Relaxed point defects in LiBSi8O18 (P1)

Each is one defect in a periodic cell, named by the atoms that it adds and removes. Nearby atoms may have rearranged, and its site needn't be the most stable one. Unless it was free, the lattice is the bulk crystal's, which may come from another functional.

One Si vacancy (B4Li4O72Si31), relaxed in r2SCAN:
111
Lattice="-7.8984 10.1156 -0.0008 -15.8067 12.0775 9.9859 5.1499 20.316 0.0471" pbc="T T T"
O -3.328 17.718 0.084
O -5.838 16.831 0.268
O -3.132 27.073 0.314
O -0.905 10.539 0.367
O 1.874 20.733 0.464
Si -0.747 3.033 0.629
Si 1.895 13.199 0.643
Si -5.002 8.778 0.671
Si -2.394 18.862 0.737
O -1.188 18.057 1.428
O -7.34 18.712 1.359
O -6.413 24.674 1.447
O -4.856 28.729 1.368
O -8.865 14.464 1.539
O -3.854 8.088 1.556
O -8.279 11.929 1.634
O -6.07 9.471 1.67
Si -6.388 17.465 1.679
Si -8.334 19.953 1.724
Si -3.817 27.557 1.722
O -5.521 22.269 1.812
Si -5.737 30.017 1.796
O -3.24 19.605 1.908
O -9.763 16.748 2.319
O -7.176 16.267 2.413
O -4.555 26.294 2.379
O -9.611 19.376 2.53
O -7.098 26.937 2.5
O -7.128 29.57 2.454
Si -8.651 15.632 2.6
O -5.137 17.89 2.591
Si -10.572 18.097 2.625
Si -6.063 25.721 2.597
Si -8.004 28.235 2.606
O -7.59 20.949 2.748
O -2.684 28.107 2.721
O -4.988 30.886 2.92
Si -6.838 9.019 3.019
Si -8.74 11.345 3.071
Si -4.23 19.131 3.095
Si -6.132 21.548 3.109
O -7.63 10.295 3.595
O -5.15 20.348 3.567
O -5.81 8.477 4.117
O -8.97 12.501 4.15
O -8.844 15.129 4.131
O -11.148 17.94 4.143
O -6.207 25.12 4.081
O -8.701 28.274 4.064
O -6.278 22.516 4.385
O -11.277 28.719 4.368
Si -12.399 18.509 5.032
Si -8.688 13.776 5.09
Si -9.833 28.804 5.058
Si -6.133 23.924 5.152
Li -10.358 15.824 5.466
O -12.028 19.958 5.612
O -9.48 30.239 5.647
O -15.102 23.826 5.669
O -12.623 34.159 5.914
O -9.849 14.04 6.138
O -12.642 17.417 6.175
O -7.407 24.052 6.161
O -9.952 27.658 6.295
O -10.747 32.4 6.423
O -13.413 22.037 6.482
Li -10.086 25.651 6.544
Si -12.295 20.959 6.861
Si -9.697 31.277 6.874
Si -14.28 23.322 6.989
Si -11.56 33.667 7.031
O -13.416 11.531 7.249
O -11.101 15.657 7.227
O -10.864 21.594 7.253
O -15.741 14.549 7.391
O -8.978 27.853 7.357
B -10.516 14.266 7.461
Si -12.408 16.53 7.514
O -13.399 24.504 7.529
B -15.721 33.96 7.455
O -11.575 13.33 7.615
O -9.139 23.534 7.652
O -11.302 25.617 7.712
O -13.776 15.838 7.948
O -12.901 20.05 8.076
O -15.381 22.833 8.092
O -10.361 30.433 8.112
Si -12.811 12.636 8.303
B -12.215 24.799 8.329
O -12.442 33.105 8.291
B -14.716 14.768 8.381
Si -10.365 22.7 8.361
O -17.482 24.418 8.544
O -14.876 34.19 8.499
O -9.718 27.874 8.576
O -12.124 17.584 8.743
O -14.019 13.582 8.774
O -11.616 23.53 8.858
Li -11.414 26.798 9.027
Si -16.233 23.674 9.199
Si -17.782 39.526 9.239
Si -20.358 29.186 9.259
Si -13.512 33.815 9.272
O -15.337 15.414 9.619
Li -14.168 16.87 9.59
O -20.22 21.908 9.619
O -12.727 25.577 9.613
O -17.649 31.967 9.622
O -21.559 19.637 9.879
O -15.27 24.74 9.945
O -12.813 35.132 9.909
